Relaxed point defects in BSF7 (Pnma)

Each is one defect in a periodic cell, named by the atoms that it adds and removes. Nearby atoms may have rearranged, and its site needn't be the most stable one. Unless it was free, the lattice is the bulk crystal's, which may come from another functional.

Be in place of one B atom (B7BeF56S8, charge -1), loosely relaxed in r2SCAN+rVV10:
72
Lattice="0 5.4878 8.8371 0 5.4878 -8.8371 -9.1412 5.4878 0" pbc="T T T"
S -7.176 9.697 -7.785
F -1.388 6.86 -7.568
F -8.387 11.078 -6.819
F -3.953 8.008 -6.562
F -6.563 9.607 -6.378
B -4.416 6.859 -5.887
F -1.604 5.282 -4.888
F -1.609 8.432 -4.89
F -3.909 6.856 -4.59
F -5.211 9.595 -4.237
F -7.486 8.011 -4.036
F -7.47 11.204 -3.942
S -6.616 6.86 -3.498
S -6.595 12.347 -3.394
F -3.285 4.129 -2.995
F -3.288 9.577 -2.995
B -4.697 9.588 -2.944
F -2.633 6.851 -2.404
F -5.146 5.276 -2.263
F -5.158 8.443 -2.261
F -5.145 10.737 -2.256
F -0.637 3.024 -2.246
F -0.598 5.319 -2.199
F -0.611 8.401 -2.196
F -7.198 6.854 -2.096
F -7.176 12.342 -1.983
B -0.149 4.127 -1.541
F -7.89 9.609 -1.518
B -0.152 9.592 -1.544
S -2.037 6.857 -0.994
F -2.911 8.01 -0.457
F -2.916 5.711 -0.45
F -2.95 2.538 -0.279
F -2.957 11.184 -0.275
F -0.662 4.141 -0.242
F -0.663 9.59 -0.245
F -8.487 6.898 -0.132
F -8.468 12.357 0.257
F -6.208 10.592 0.471
F -6.185 14.1 0.47
F -6.323 5.397 0.556
F -6.304 8.318 0.581
S -7.177 9.496 1.064
Be -8.953 6.869 1.264
F -1.319 6.865 1.396
B -9.042 12.349 1.521
F -1.917 4.11 2.013
F -1.917 9.611 2.011
F -8.389 8.116 2.059
F -8.65 11.196 2.227
F -8.643 13.486 2.245
F -3.943 5.713 2.298
F -3.938 8.008 2.3
F -3.962 11.195 2.274
F -6.569 9.612 2.471
B -4.383 6.86 3
F -5.825 12.353 2.981
F -5.788 6.862 3.067
S -2.494 4.095 3.428
S -2.49 9.621 3.427
F -1.619 5.236 3.972
F -1.621 8.475 3.97
F -3.847 6.858 4.28
F -5.208 9.607 4.6
F -7.486 11.201 4.794
F -7.466 8.009 4.903
B -4.694 9.614 5.894
F -0.632 5.208 6.584
F -2.711 6.857 6.636
F -5.152 8.47 6.582
F -7.893 9.589 7.315
S -2.072 6.858 8.061

Be in place of one B atom (B7BeF56S8, charge +1, atomic moments summing to 1.8 μB), loosely relaxed in r2SCAN+rVV10:
72
Lattice="0 5.4878 8.8371 0 5.4878 -8.8371 -9.1412 5.4878 0" pbc="T T T"
S -6.929 9.542 -7.907
F -1.404 6.977 -7.566
F -8.367 11.409 -6.613
F -3.96 8.031 -6.503
F -6.357 9.554 -6.494
B -4.392 6.849 -5.858
F -1.58 5.267 -4.787
F -1.648 8.462 -4.822
F -3.894 6.821 -4.565
F -5.231 9.653 -4.249
F -7.473 8.032 -4.058
F -7.48 11.197 -4.016
S -6.624 6.879 -3.496
S -6.62 12.358 -3.473
F -3.318 4.126 -2.963
F -3.34 9.62 -2.96
B -4.749 9.631 -2.95
F -2.679 6.906 -2.398
F -5.201 5.297 -2.319
F -5.233 8.476 -2.284
F -0.398 2.995 -2.247
F -0.645 8.554 -2.168
F -5.222 10.763 -2.245
F -0.556 5.274 -2.055
F -7.23 6.892 -2.091
F -7.234 12.364 -2.075
B -0.284 4.078 -1.403
B -0.111 9.601 -1.383
S -2.137 6.953 -0.976
F -8.004 9.614 -0.942
F -2.985 8.133 -0.481
F -3.041 5.845 -0.411
F -2.887 11.077 -0.386
F -3.293 2.358 -0.301
F -1.051 3.928 -0.268
F -0.584 9.489 -0.082
F -8.307 6.454 0.069
F -8.512 12.345 0.051
F -5.972 5.105 0.35
F -6.178 13.799 0.42
F -6.377 8.452 0.493
F -6.285 10.727 0.504
S -7.197 9.607 1.061
Be -9.07 6.896 1.304
B -8.963 12.334 1.344
F -1.208 6.836 1.428
F -8.425 8.456 1.682
F -8.484 11.048 1.946
F -1.928 4.15 2.079
F -1.846 9.636 2.082
F -8.412 13.357 2.105
F -3.918 5.75 2.305
F -3.912 8.046 2.272
F -3.932 11.22 2.256
F -6.57 9.614 2.443
F -5.791 6.914 2.984
B -4.378 6.908 2.973
F -5.811 12.32 3.011
S -2.513 4.143 3.492
S -2.46 9.619 3.484
F -1.624 5.275 4.047
F -1.608 8.457 4.021
F -3.891 6.918 4.27
F -5.192 9.623 4.544
F -7.498 8.007 4.795
F -7.503 11.22 4.8
B -4.727 9.628 5.851
F -2.789 6.853 6.546
F -5.231 8.497 6.537
F -0.548 5.342 6.893
F -7.846 9.548 7.437
S -2.232 6.89 7.976

Be in place of one B atom (B7BeF56S8, atomic moments summing to 0.9 μB), loosely relaxed in r2SCAN+rVV10:
72
Lattice="0 5.4878 8.8371 0 5.4878 -8.8371 -9.1412 5.4878 0" pbc="T T T"
Be -0.091 6.026 -7.977
S -6.957 9.581 -7.829
F -1.485 6.521 -7.623
F -8.389 10.877 -6.882
F -3.841 8.001 -6.431
F -6.392 9.532 -6.413
B -4.34 6.821 -5.826
F -1.57 5.157 -4.82
F -1.59 8.489 -4.828
F -3.855 6.746 -4.527
F -5.174 9.65 -4.264
F -7.332 8.101 -4.06
F -7.516 11.183 -3.944
S -6.578 6.894 -3.492
S -6.641 12.342 -3.42
F -3.333 4.133 -2.972
B -4.689 9.645 -2.964
F -3.279 9.673 -2.989
F -0.29 3.164 -2.546
F -2.659 6.948 -2.305
F -5.128 8.481 -2.294
F -5.193 10.767 -2.266
F -5.178 5.264 -2.182
F -7.178 6.944 -2.097
F -0.632 5.348 -1.962
F -7.237 12.355 -2.012
F -0.673 8.568 -1.932
B -0.282 4.054 -1.509
B -0.115 9.785 -1.484
F -8.068 9.643 -0.978
S -2.087 6.937 -0.889
F -3.001 11.019 -0.57
F -1.143 3.684 -0.48
F -2.988 5.811 -0.356
F -2.938 8.106 -0.347
F -8.528 6.779 -0.152
F -3.303 2.263 -0.134
F -0.528 9.967 -0.1
F -8.414 12.608 0.256
F -6.224 10.742 0.433
F -5.884 14.098 0.409
F -6.25 5.371 0.538
F -6.307 8.479 0.451
S -7.142 9.599 1.063
F -1.221 6.84 1.443
B -8.954 12.409 1.512
F -8.233 8.614 1.655
F -1.891 4.114 2.038
F -8.482 11.137 2.029
F -1.927 9.493 2.083
F -3.979 5.708 2.273
F -3.995 7.999 2.313
F -3.917 11.19 2.271
F -6.418 9.686 2.402
F -8.566 13.404 2.391
F -5.856 6.841 3.021
B -4.445 6.836 2.985
F -5.751 12.355 3.011
S -2.471 4.145 3.458
S -2.518 9.548 3.496
F -1.58 5.297 3.964
F -1.724 8.355 4.043
F -3.938 6.818 4.277
F -5.262 9.695 4.621
F -7.525 11.297 4.787
F -7.537 7.987 4.862
B -4.747 9.638 5.913
F -5.22 8.462 6.543
F -0.625 5.342 6.602
F -2.815 7.064 6.592
F -7.871 9.713 7.318
S -2.253 6.86 8.023

Be in place of one B atom (B7BeF56S8, charge +3), loosely relaxed in r2SCAN+rVV10:
72
Lattice="0 5.4878 8.8371 0 5.4878 -8.8371 -9.1412 5.4878 0" pbc="T T T"
S -6.721 9.279 -8.265
F -1.692 7.144 -7.081
F -6.097 9.544 -6.888
B -3.051 6.925 -6.273
F -3.558 8.202 -6.144
F -2.618 6.398 -5.076
F -7.991 11.662 -4.834
F -1.38 8.885 -4.664
F -5.665 7.181 -4.436
F -0.864 4.708 -4.278
F -5.597 10.065 -4.293
F -7.697 7.908 -3.909
S -7.11 12.444 -3.853
S -6.663 6.927 -3.246
F -3.783 9.366 -3.056
B -4.979 9.949 -3.125
F -7.905 12.13 -2.591
F -5.58 6.025 -2.542
F -5.998 8.193 -2.459
F -0.805 2.674 -2.129
F -2.922 6.669 -2.126
F -5.406 10.678 -2.106
F -7.614 6.725 -2.016
F -0.917 8.314 -2.025
F -1.029 4.903 -1.65
B -0.383 3.734 -1.353
B -0.258 9.416 -1.439
F -8.17 9.345 -1.239
S -2.25 6.816 -0.752
F -3.038 10.622 -0.638
F -3.084 8.013 -0.279
F -5.735 4.689 -0.208
F -0.574 9.537 -0.097
F -3.095 5.735 -0.042
F -0.895 3.344 0.067
F -8.464 12.231 0.09
F -8.64 6.595 0.32
F -6.022 13.444 0.275
F -6.021 10.865 0.435
F -6.228 8.586 0.566
S -6.978 9.842 1.061
Be -0.536 2.567 1.34
F -8.089 5.914 1.431
B -8.875 12.456 1.399
F -1.133 7.111 1.459
F -3.766 11.571 1.799
F -8.235 13.628 1.909
F -1.784 4.521 2.197
F -8.58 8.424 2.174
F -8.478 11.379 2.217
F -3.795 8.367 2.42
F -1.426 9.836 2.355
F -6.385 9.882 2.46
F -3.799 6.087 2.654
F -5.771 7.246 2.902
B -4.386 7.289 3.053
S -2.274 4.527 3.65
S -1.976 9.533 3.743
F -1.434 8.114 3.89
F -1.399 5.676 4.138
F -4.123 7.416 4.501
F -4.995 9.676 4.556
F -7.662 8.34 4.699
F -7.289 11.195 4.853
B -4.539 8.901 5.532
F -3.317 9.157 6.035
F -2.765 6.442 6.325
F -5.428 8.31 6.364
F -0.771 5.097 6.718
F -8.021 9.329 7.199
S -2.292 6.394 7.774
F -3.341 7.411 8.285

Be in place of one B atom (B7BeF56S8, charge +2, atomic moments summing to 0.9 μB), loosely relaxed in r2SCAN+rVV10:
72
Lattice="0 5.4878 8.8371 0 5.4878 -8.8371 -9.1412 5.4878 0" pbc="T T T"
F -5.587 8.962 -8.529
Be -0.133 5.966 -7.985
S -6.756 9.781 -7.919
F -1.458 6.567 -7.546
F -8.284 10.949 -6.983
F -6.247 9.697 -6.494
F -3.835 8.025 -6.359
B -4.248 6.825 -5.757
F -1.508 5.099 -4.897
F -1.528 8.462 -4.753
F -3.699 6.691 -4.5
F -5.188 9.582 -4.314
F -7.513 11.232 -4.088
F -7.377 8.013 -3.98
S -6.648 12.37 -3.52
S -6.558 6.844 -3.42
B -4.758 9.596 -3.007
F -3.242 4.103 -2.869
F -3.362 9.634 -2.936
F -0.444 3.094 -2.557
F -5.218 8.393 -2.355
F -5.149 5.284 -2.278
F -2.829 7.019 -2.272
F -5.34 10.672 -2.304
F -7.312 12.394 -2.136
F -0.711 5.312 -2.047
F -7.187 6.852 -2.02
B -0.906 4.028 -1.765
F -0.795 8.566 -1.816
B -0.203 9.799 -1.495
S -2.342 7.024 -0.844
F -1.568 3.717 -0.661
F -3.173 10.822 -0.476
F -3.291 5.949 -0.304
F -3.109 8.234 -0.323
F -8.838 6.971 -0.196
F -7.999 9.745 -0.16
F -0.51 10.038 -0.058
F -3.571 13.037 -0.1
F -8.441 12.789 0.209
F -6.112 8.662 0.334
F -6.193 5.65 0.489
F -6.231 10.89 0.526
S -7.032 9.666 1.105
B -8.995 12.758 1.404
F -1.081 6.774 1.543
F -7.905 8.495 1.69
F -8.028 10.687 1.875
F -1.915 9.475 1.997
F -1.793 4.04 2.08
F -3.873 5.662 2.286
F -3.84 7.944 2.346
F -3.853 11.238 2.252
F -6.118 9.629 2.359
F -8.414 13.356 2.422
F -5.74 6.816 3.036
B -4.332 6.782 3.014
F -5.674 12.313 3.187
S -2.495 9.514 3.423
S -2.377 4.119 3.499
F -1.462 5.264 3.977
F -1.698 8.311 3.953
F -3.836 6.742 4.303
F -5.073 9.611 4.583
F -7.465 8.044 4.726
F -7.433 11.204 4.843
B -4.663 9.602 5.896
F -0.798 5.339 6.637
F -3.123 6.836 6.611
F -5.198 8.488 6.562
F -7.974 9.754 7.227
S -2.547 6.683 8.012

One interstitial H atom (B8F56HS8, charge +1), loosely relaxed in r2SCAN+rVV10:
73
Lattice="0 5.4878 8.8371 0 5.4878 -8.8371 -9.1412 5.4878 0" pbc="T T T"
S -6.88 9.52 -7.963
F -1.233 6.736 -7.378
F -6.26 9.528 -6.565
F -8.503 11.079 -6.631
F -3.732 7.76 -6.148
B -4.428 6.619 -5.814
H -8.174 11.142 -5.265
F -1.524 4.991 -4.888
F -1.511 8.527 -4.606
F -4.038 6.31 -4.371
F -8.05 11.102 -4.289
F -5.243 9.776 -4.21
F -7.657 8.437 -3.899
S -6.947 7.153 -3.489
B -4.56 5.056 -3.373
S -6.487 12.438 -3.278
F -3.43 4.335 -3.143
F -3.361 9.555 -2.911
B -4.771 9.658 -2.913
F -5.061 5.692 -2.288
F -2.581 6.968 -2.313
F -5.327 8.493 -2.323
F -0.747 2.978 -2.135
F -7.455 7.037 -2.064
F -0.503 8.476 -2.094
F -5.141 10.778 -2.134
F -7.438 12.135 -2.126
F -0.763 5.256 -1.981
B -0.283 4.081 -1.366
F -8.014 9.575 -1.355
B -0.04 9.615 -1.416
S -1.999 6.949 -0.894
F -3.019 2.384 -0.4
F -2.844 8.129 -0.373
F -2.848 11.071 -0.427
F -2.916 5.839 -0.347
F -0.767 3.976 -0.072
F -0.489 9.611 -0.105
F -8.424 6.771 0.247
F -8.4 12.385 0.17
F -6.015 5.161 0.298
F -6.057 13.831 0.319
F -6.19 8.415 0.351
F -6.258 10.706 0.411
S -7.072 9.522 0.953
B -8.978 6.792 1.509
F -1.143 6.865 1.478
B -8.874 12.335 1.473
F -1.842 9.446 1.959
F -8.428 11.147 2.102
F -1.809 4.073 2.229
F -8.542 7.891 2.245
F -3.87 7.936 2.173
F -8.373 13.446 2.195
F -4.008 11.02 2.28
F -3.805 5.665 2.44
F -6.45 9.499 2.35
F -5.804 6.779 2.677
B -4.439 6.842 2.895
F -5.791 12.291 3.001
S -2.431 9.378 3.356
S -2.42 4.126 3.627
F -1.614 8.192 3.884
F -1.611 5.331 4.135
F -4.159 7.05 4.257
F -5.478 9.961 4.666
F -7.96 11.665 4.726
F -7.307 8.083 4.917
F -5.56 7.89 6.409
F -2.648 6.774 6.467
F -0.531 5.277 6.755
F -7.759 9.629 7.404
S -2.062 6.793 7.882

One interstitial H atom (B8F56HS8, charge -1), loosely relaxed in r2SCAN+rVV10:
73
Lattice="0 5.4878 8.8371 0 5.4878 -8.8371 -9.1412 5.4878 0" pbc="T T T"
F -1.209 6.78 -7.377
H -6.058 10.277 -6.937
F -8.42 11.22 -6.683
F -3.957 7.993 -6.448
B -4.431 6.81 -5.838
F -1.588 5.24 -4.844
F -1.662 8.424 -4.809
F -3.898 6.721 -4.554
F -5.31 9.665 -4.282
F -7.546 8.04 -4.018
F -7.601 11.193 -3.946
S -6.713 6.862 -3.481
S -6.734 12.354 -3.418
F -3.391 4.109 -2.987
B -4.825 9.625 -2.978
F -3.415 9.625 -2.992
F -5.281 5.253 -2.333
F -2.733 6.919 -2.324
F -5.288 8.46 -2.331
F -5.29 10.746 -2.255
F -0.664 2.988 -2.175
F -0.707 5.281 -2.169
F -7.329 6.854 -2.083
F -0.798 8.502 -2.111
F -7.344 12.384 -2.017
B -0.239 4.138 -1.482
B -0.149 9.638 -1.53
F -7.97 9.66 -1.436
S -2.102 6.915 -0.924
F -2.984 5.782 -0.388
F -2.946 8.085 -0.371
F -2.825 11.065 -0.369
F -2.942 2.375 -0.238
F -0.76 4.126 -0.194
F -0.403 9.673 -0.175
F -4.724 4.13 0.212
F -8.456 6.929 0.181
F -8.63 12.456 0.252
F -5.668 6.195 0.386
F -6.203 8.686 0.38
F -6.417 10.961 0.485
S -6.21 4.57 0.587
S -7.181 9.716 0.973
F -6.5 13.93 0.957
F -1.427 6.793 1.434
B -8.919 6.837 1.487
B -9.139 12.379 1.537
F -1.956 4.081 2.074
F -1.923 9.572 2.056
F -8.663 11.154 2.132
F -8.541 8.024 2.182
F -3.992 11.196 2.23
F -3.914 5.721 2.433
F -3.984 8.018 2.371
F -6.577 9.693 2.381
F -8.816 13.424 2.362
F -5.829 6.835 3.101
B -4.421 6.877 3.078
F -5.833 12.303 3.072
S -2.538 4.088 3.486
S -2.515 9.615 3.465
F -1.651 5.229 4.027
F -1.712 8.442 4.039
F -3.934 6.912 4.378
F -5.279 9.555 4.548
F -7.596 7.993 4.827
F -7.604 11.236 4.774
B -4.803 9.586 5.855
F -5.271 8.447 6.549
F -2.715 6.857 6.584
F -0.757 5.309 6.697
F -7.956 9.61 6.979
S -2.033 6.797 7.957

One interstitial H atom (B8F56HS8, atomic moments summing to 0.8 μB), loosely relaxed in r2SCAN+rVV10:
73
Lattice="0 5.4878 8.8371 0 5.4878 -8.8371 -9.1412 5.4878 0" pbc="T T T"
S -7.134 9.589 -7.836
F -1.283 6.888 -7.405
F -8.587 11.189 -6.675
F -3.972 7.961 -6.615
F -6.54 9.592 -6.427
B -4.436 6.841 -5.891
F -1.622 8.427 -4.862
F -1.695 5.306 -4.795
F -3.937 6.882 -4.595
F -5.239 9.593 -4.287
F -7.516 8.005 -3.996
F -7.453 11.186 -4.025
S -6.652 6.848 -3.457
S -6.612 12.334 -3.446
B -4.735 9.57 -2.991
F -3.327 9.565 -3.036
F -3.347 4.13 -2.931
F -0.416 5.164 -2.392
F -2.753 6.807 -2.34
F -5.222 8.422 -2.328
F -5.182 10.716 -2.292
F -5.249 5.252 -2.25
F -0.618 8.396 -2.166
F -0.606 2.904 -2.086
F -7.245 6.841 -2.049
F -7.214 12.293 -2.039
B -0.1 4.115 -1.533
B -0.239 9.564 -1.512
F -7.84 9.505 -1.395
S -2.067 6.614 -0.976
F -2.848 2.707 -0.459
F -3.098 11.414 -0.355
F -0.687 4.305 -0.278
F -3.212 8.76 -0.26
F -3.25 5.948 -0.231
H -2.338 9.157 -0.188
F -0.881 9.59 -0.219
F -8.56 12.399 0.127
F -8.502 6.862 0.188
F -6.154 8.429 0.43
F -6.214 10.724 0.4
F -6.248 5.239 0.457
F -6.266 13.924 0.463
S -7.059 9.559 0.949
B -9.014 12.335 1.442
F -1.279 6.821 1.452
B -9.012 6.864 1.482
F -1.941 4.093 2.025
F -1.911 9.609 2.114
F -8.506 11.182 2.076
F -8.554 13.473 2.15
F -8.538 7.994 2.174
F -3.974 11.156 2.303
F -3.968 5.678 2.36
F -3.901 7.978 2.366
F -6.464 9.592 2.359
B -4.401 6.843 3.034
F -5.814 6.878 3.031
F -5.844 12.33 2.973
S -2.52 4.075 3.444
S -2.532 9.616 3.514
F -1.666 5.238 3.982
F -1.64 8.497 4.087
F -3.926 6.827 4.338
F -5.246 9.568 4.621
F -7.537 11.195 4.832
F -7.508 7.991 4.876
B -4.762 9.595 5.922
F -2.685 6.924 6.483
F -0.67 5.207 6.626
F -5.207 8.453 6.623
F -7.992 9.601 7.509
S -2.098 6.945 7.892

O in place of one F atom (B8F55OS8, charge -1), loosely relaxed in r2SCAN+rVV10:
72
Lattice="0 5.4878 8.8371 0 5.4878 -8.8371 -9.1412 5.4878 0" pbc="T T T"
S -7.076 9.571 -7.87
F -1.244 6.878 -7.456
F -8.51 11.185 -6.833
F -3.944 8.01 -6.615
F -6.481 9.616 -6.464
B -4.397 6.862 -5.931
F -1.6 5.254 -4.781
F -1.603 8.482 -4.796
F -3.874 6.857 -4.641
F -5.23 9.65 -4.203
O -7.879 11.127 -4.074
F -7.448 8.013 -3.955
S -7.045 12.194 -3.633
S -6.565 6.861 -3.436
F -3.269 4.154 -3.05
F -3.266 9.569 -3.029
B -4.693 9.611 -2.923
F -2.603 6.857 -2.382
F -5.128 5.305 -2.296
F -5.121 8.402 -2.288
F -0.625 2.955 -2.147
F -0.675 8.484 -2.078
F -5.068 10.685 -2.147
F -7.388 12.389 -2.077
F -0.694 5.24 -2.031
F -7.137 6.857 -2.018
B -0.179 4.08 -1.413
F -7.917 9.587 -1.384
B -0.178 9.639 -1.436
S -2.022 6.865 -0.969
F -2.952 2.525 -0.44
F -2.907 5.72 -0.429
F -2.917 8.01 -0.441
F -2.961 11.206 -0.441
F -0.674 4.014 -0.114
F -0.686 9.684 -0.141
F -8.511 6.883 0.055
F -8.463 12.343 0.26
F -6.23 5.233 0.39
F -6.209 8.486 0.387
F -6.187 10.779 0.438
F -6.182 13.919 0.444
S -7.063 9.629 0.966
B -8.972 6.864 1.365
F -1.249 6.863 1.491
B -8.983 12.342 1.546
F -8.483 7.996 2.05
F -1.871 4.118 2.088
F -1.857 9.627 2.096
F -8.539 11.189 2.234
F -3.954 11.205 2.213
F -8.526 13.483 2.241
F -3.821 5.711 2.263
F -3.811 8.018 2.264
F -6.455 9.596 2.369
F -5.756 6.875 2.67
B -4.389 6.868 2.888
F -5.806 12.354 2.96
S -2.499 4.12 3.486
S -2.489 9.618 3.493
F -1.664 5.291 4.035
F -1.658 8.442 4.039
F -4.041 6.863 4.226
F -5.255 9.518 4.646
F -7.836 8.064 4.792
F -7.455 11.204 4.876
B -4.697 9.577 5.914
F -2.689 6.863 6.438
F -0.628 5.282 6.677
F -5.041 8.512 6.712
F -7.917 9.632 7.438
S -2.093 6.863 7.845

O in place of one F atom (B8F55OS8, charge +1), loosely relaxed in r2SCAN+rVV10:
72
Lattice="0 5.4878 8.8371 0 5.4878 -8.8371 -9.1412 5.4878 0" pbc="T T T"
S -6.973 9.584 -7.92
F -1.221 6.719 -7.356
F -8.431 11.071 -6.786
F -6.328 9.564 -6.539
F -3.735 7.655 -6.077
B -4.46 6.529 -5.767
F -1.517 5.03 -4.833
F -1.598 8.447 -4.608
F -4.117 6.207 -4.303
F -5.179 9.7 -4.287
O -7.441 11.231 -4.17
F -7.599 8.451 -3.917
S -6.955 7.137 -3.489
S -7.165 12.386 -3.486
B -4.655 4.991 -3.307
F -3.555 4.203 -3.155
B -4.786 9.644 -2.957
F -3.374 9.614 -2.888
F -5.305 8.43 -2.392
F -2.615 6.968 -2.316
F -5.049 5.657 -2.196
F -5.285 10.721 -2.223
F -0.724 3.04 -2.115
F -0.653 5.331 -2.125
F -7.466 7.056 -2.064
F -0.582 8.518 -2.114
F -7.508 12.414 -2.042
B -0.106 9.687 -1.468
B -0.231 4.17 -1.423
F -7.96 9.639 -1.402
S -2.018 6.959 -0.901
F -2.926 5.846 -0.358
F -2.854 8.137 -0.379
F -2.917 11.145 -0.356
F -2.975 2.461 -0.254
F -0.73 4.187 -0.132
F -0.523 9.686 -0.149
F -8.475 6.94 0.197
F -8.364 12.425 0.188
F -6.137 8.405 0.341
F -6.013 14.019 0.291
F -6.219 5.324 0.389
F -6.245 10.684 0.429
S -7.058 9.483 0.941
B -8.952 6.782 1.491
F -1.133 6.847 1.454
B -8.863 12.318 1.481
F -1.744 9.49 1.986
F -3.697 7.887 2.141
F -8.425 11.106 2.071
F -1.83 3.93 2.177
F -3.781 5.586 2.24
F -8.526 7.862 2.287
F -6.434 9.457 2.34
F -8.382 13.396 2.251
F -4.041 10.915 2.352
F -5.625 6.841 2.826
B -4.24 6.773 2.86
F -5.817 12.222 3.015
S -2.324 9.354 3.38
S -2.42 4.089 3.575
F -1.429 8.228 3.899
F -1.526 5.247 4.034
F -3.741 6.831 4.161
F -8.018 11.701 4.725
F -5.674 9.947 4.804
F -7.855 8.129 4.863
F -5.779 7.411 5.424
F -2.749 6.895 6.578
F -0.632 5.324 6.7
F -7.833 9.697 7.299
S -2.09 6.845 7.962

O in place of one F atom (B8F55OS8, atomic moments summing to 0.8 μB), loosely relaxed in r2SCAN+rVV10:
72
Lattice="0 5.4878 8.8371 0 5.4878 -8.8371 -9.1412 5.4878 0" pbc="T T T"
S -7.08 9.606 -7.866
F -1.249 6.88 -7.415
F -8.523 11.208 -6.714
F -3.947 7.993 -6.586
F -6.494 9.61 -6.457
B -4.403 6.862 -5.875
F -1.659 5.305 -4.857
F -1.603 8.452 -4.869
F -3.897 6.89 -4.581
F -5.197 9.587 -4.293
F -7.481 7.989 -3.973
O -7.597 11.07 -3.975
S -6.598 6.849 -3.435
S -6.892 12.17 -3.443
F -3.31 4.108 -3.025
B -4.718 9.65 -2.998
F -3.311 9.632 -2.989
F -2.671 6.863 -2.361
F -5.172 10.867 -2.394
F -5.232 5.161 -2.299
F -0.595 5.283 -2.163
F -5.213 8.566 -2.247
F -0.61 2.984 -2.14
F -0.625 8.447 -2.13
F -7.186 6.846 -2.024
F -7.212 12.363 -1.959
B -0.154 4.137 -1.463
B -0.159 9.609 -1.465
F -7.885 9.612 -1.408
S -2.085 6.868 -0.95
F -2.915 2.544 -0.447
F -2.967 5.734 -0.395
F -2.93 8.036 -0.415
F -2.945 11.218 -0.437
F -0.674 4.156 -0.174
F -0.671 9.637 -0.174
F -8.484 6.88 0.149
F -8.491 12.348 0.191
F -6.217 5.274 0.432
F -6.227 8.448 0.435
F -6.197 10.754 0.415
F -6.202 13.95 0.429
S -7.075 9.615 0.969
B -8.98 6.872 1.447
F -1.266 6.877 1.452
B -8.995 12.355 1.487
F -1.919 4.113 2.025
F -1.903 9.611 2.038
F -8.51 8.015 2.138
F -3.99 7.992 2.229
F -8.545 11.207 2.174
F -8.524 13.501 2.167
F -3.973 5.701 2.317
F -3.946 11.186 2.3
F -6.497 9.625 2.381
B -4.385 6.877 2.993
F -5.815 12.349 2.999
F -5.796 6.865 3.138
S -2.496 4.105 3.44
S -2.477 9.601 3.455
F -1.616 5.251 3.97
F -1.556 8.496 4.005
F -3.794 6.923 4.243
F -5.203 9.571 4.522
F -7.48 8.017 4.892
F -7.463 11.186 4.862
B -4.725 9.532 5.821
F -2.626 6.866 6.441
F -5.147 8.346 6.453
F -0.605 5.257 6.662
F -7.892 9.594 7.412
S -2.061 6.869 7.857

O in place of one F atom (B8F55OS8, charge +2, atomic moments summing to 0.9 μB), loosely relaxed in r2SCAN+rVV10:
72
Lattice="0 5.4878 8.8371 0 5.4878 -8.8371 -9.1412 5.4878 0" pbc="T T T"
S -7.072 9.697 -7.872
F -1.236 6.991 -7.448
F -8.521 11.238 -6.852
F -3.999 8.177 -6.598
F -6.479 9.718 -6.468
B -4.438 7.118 -5.837
F -1.382 8.696 -4.909
F -1.543 5.184 -4.661
F -8.267 11.891 -4.462
F -4.037 7.454 -4.387
F -5.38 9.379 -4.21
F -7.839 7.648 -4.145
O -7.238 11.128 -3.842
S -6.919 6.592 -3.522
B -4.519 8.713 -3.407
S -6.319 12.387 -3.217
F -3.349 9.354 -3.129
F -3.343 4.176 -2.913
F -5.092 8.073 -2.355
F -5.519 11.403 -2.366
F -2.621 6.773 -2.341
F -0.547 3.049 -2.154
F -5.3 5.18 -2.22
F -7.352 12.792 -2.163
F -0.495 5.335 -2.088
F -7.442 6.706 -2.106
F -0.669 8.46 -2.034
B -0.034 4.156 -1.447
F -7.764 9.625 -1.449
B -0.289 9.646 -1.362
S -2.041 6.813 -0.925
F -2.872 2.687 -0.445
F -2.864 5.637 -0.377
F -2.956 7.928 -0.396
F -3.011 11.377 -0.404
F -0.506 4.144 -0.143
F -0.821 9.672 -0.092
F -8.479 7.006 0.09
F -8.351 12.365 0.114
F -6.235 5.358 0.396
F -6.086 8.477 0.424
F -6.047 10.77 0.435
F -6.193 14.046 0.425
S -6.938 9.628 0.972
F -1.147 6.894 1.35
B -8.976 6.977 1.379
B -8.874 12.393 1.39
F -1.795 4.282 1.955
F -8.457 13.59 2.047
F -8.461 8.041 2.133
F -8.407 11.304 2.147
F -1.89 9.642 2.164
F -3.905 5.707 2.28
F -6.359 9.63 2.384
F -3.844 7.984 2.458
F -5.843 6.879 2.737
F -3.774 11.438 2.704
B -4.476 6.824 2.941
F -5.807 12.454 2.996
S -2.34 4.278 3.37
S -2.446 9.576 3.582
F -1.596 5.503 3.911
F -1.625 8.373 4.071
F -4.214 6.676 4.334
F -5.272 9.452 4.687
F -7.697 10.841 4.87
B -4.737 9.572 5.958
F -2.667 6.967 6.458
F -0.745 5.252 6.714
F -5.077 8.371 6.713
F -8.01 9.692 7.559
S -2.069 6.974 7.871
